Relaxed point defects in CuInTe2 (I-42d)

Each is one defect in a periodic cell, named by the atoms that it adds and removes. Nearby atoms may have rearranged, and its site needn't be the most stable one. Unless it was free, the lattice is the bulk crystal's, which may come from another functional.

Cu in place of one Te atom (Cu13In12Te23, charge +1), relaxed in r2SCAN+rVV10:
48
Lattice="3.0986 -9.2957 -6.2078 3.0986 9.2957 -6.2078 9.2957 -3.0986 6.2078" pbc="T T T"
Cu 6.269 -3.152 -9.265
Te 7.822 -1.736 -7.808
Te 4.735 1.71 -7.813
Te 4.714 -4.48 -7.691
Cu 3.171 3.095 -6.255
Cu 9.293 -3.158 -6.205
In 6.249 -0.061 -6.19
In 12.304 -0.037 -6.246
Cu 9.336 3.056 -6.208
In 5.907 -6.425 -5.941
Te 7.861 -4.714 -4.708
Te 4.422 -1.558 -4.668
Te 4.476 4.627 -4.668
Cu 4.066 -7.789 -4.634
Te 14.245 -4.631 -4.581
Te 10.584 -1.576 -4.638
Te 7.935 1.567 -4.637
In 5.959 -9.093 -3.326
Cu 9.277 -6.185 -3.144
Cu 3.035 -6.071 -3.061
In 6.232 -3.075 -3.121
In 12.376 -3.109 -3.105
Cu 9.285 0.03 -3.098
Cu 3.17 0.054 -3.105
In 6.168 3.086 -3.032
Te 10.917 -10.988 -1.552
Te 7.713 -7.562 -1.633
Te 4.696 -4.861 -1.558
Te 10.818 -4.868 -1.571
Te 1.636 -1.336 -1.564
Te 10.888 1.334 -1.574
Te 7.793 4.864 -1.558
Te 7.744 -1.307 -1.54
Te 4.588 1.373 -1.439
Cu 12.406 -6.199 -0.063
Cu 12.325 6.075 -0.106
In 3.16 -3.096 0.045
In 9.316 -3.064 -0.005
Cu 6.197 0.01 0.024
In 9.376 3.124 -0.015
Te 11.069 -7.786 1.455
Te 7.545 -4.636 1.539
Te 11.114 -1.53 1.528
Te 7.581 1.589 1.527
Te 4.845 -1.473 1.607
In 9.334 -6.195 3.094
Cu 6.237 -3.065 3.118
In 9.371 0.076 3.06
